Crystal record: Ca2AlGaSn2H2 (P3m1)

This crystal was built from BaAlSnH (P3m1; itself a constructed crystal) by making a 2 + 2 superlattice of Al and Ga (0001) planes (on the ordered crystal's own axes), then replacing Ba by Ca.

The geometry is from r2SCAN (VASP, 520 eV cutoff) under symmetry constraints. Single-point runs followed with the hybrid HSE06 (VASP). Values from PBEsol (VASP) follow a separate relaxation.

Computing times, on virtual CPUs of a shared Intel Xeon server
Method | k-points | One run
r2SCAN (VASP) | 9×9×2 | not given
r2SCAN (GPAW) | 9×9×2 | 9.3 min on 8 CPUs
PBEsol (VASP) | 9×9×2 | not given
HSE06 (VASP) | 5×5×1 | not given
One run is the wall time to compute the 16-atom cell from scratch, at fixed geometry with those k-points, plus any analysis of its bands, orbitals and charges, which differs between methods.

Trigonal, P3m1 (No. 156), with a = 4.381 Å, c = 19.713 Å
H 1a (0, 0, 0.0166), 1a (0, 0, 0.2666), 1a (0, 0, 0.5208), 1a (0, 0, 0.7710)
Ga 1a (0, 0, 0.1027), 1a (0, 0, 0.3527)
Al 1a (0, 0, 0.6078), 1a (0, 0, 0.8579)
Sn 1b (1/3, 2/3, 0.1432), 1b (1/3, 2/3, 0.3933), 1b (1/3, 2/3, 0.6443), 1b (1/3, 2/3, 0.8942)
Ca 1c (2/3, 1/3, 0.0040), 1c (2/3, 1/3, 0.2544), 1c (2/3, 1/3, 0.5042), 1c (2/3, 1/3, 0.7539)

Ca has 3 H at 2.54 to 2.55 Å.

Property | Method and value
Band gap (eV) | r2SCAN gives 0.60, HSE06 gives 0.77, PBEsol gives 0.31
Formation energy (eV/atom) | r2SCAN gives −0.455, PBEsol gives −0.419
Volume per atom (Å³) | r2SCAN gives 20.48, PBEsol gives 19.73
Harmonic-mean electron mass (m_e) | r2SCAN gives 0.288
Harmonic-mean hole mass (m_e) | r2SCAN gives 0.13

In r2SCAN the gap is indirect; the valence edge is mainly Sn p and Ga p.

At 0 K, the machine-learned potential MACE-MPA-0 finds no imaginary vibration in a supercell of 64 atoms.